Relaxed point defects in IrOs2P6 (Pnnm)

Each is one defect in a periodic cell, named by the atoms that it adds and removes. Nearby atoms may have rearranged, and its site needn't be the most stable one. Unless it was free, the lattice is the bulk crystal's, which may come from another functional.

One interstitial H atom (HIr4Os8P24), relaxed in r2SCAN with the lattice free:
37
Lattice="-5.0392 -5.8858 -0.0041 5.0385 0.0064 9.1924 -20.1603 -0.0087 -18.3812" pbc="T T T"
P -21.848 -5.161 -13.883
Os -20.146 -5.887 -12.508
P -19.361 -3.694 -12.314
P -15.898 -2.211 -12.311
P -16.757 -5.137 -10.765
Os -17.627 -2.947 -10.731
P -13.563 -0.553 -10.668
P -14.288 -3.688 -9.172
P -15.946 -2.207 -9.169
Ir -10.076 -0.007 -9.115
P -16.812 -5.141 -7.667
Os -12.59 -2.951 -7.617
P -13.402 -0.759 -7.598
P -14.289 -3.703 -6.182
P -10.887 -2.201 -6.184
Os -10.069 -0.01 -6.194
P -8.371 -0.75 -4.696
P -11.752 -5.171 -4.634
Ir -12.584 -2.952 -4.648
Os -5.031 -0.022 -3.18
P -9.105 -3.718 -3.133
P -5.983 -2.249 -3.109
H -8.415 -1.941 -2.284
P -3.339 -0.736 -1.564
P -6.604 -5.183 -1.519
Os -7.542 -2.969 -1.328
P -4.195 -3.677 0.024
P -5.85 -2.209 0.021
Ir -5.036 -5.884 0.218
Os -2.508 -2.947 1.455
P -3.331 -0.757 1.521
P -6.745 -5.14 1.581
P -4.223 -3.7 3.003
P -0.795 -2.198 3.009
Os 0.01 -0.008 3.077
Ir -2.509 -2.954 4.323
P 1.695 -0.739 4.563
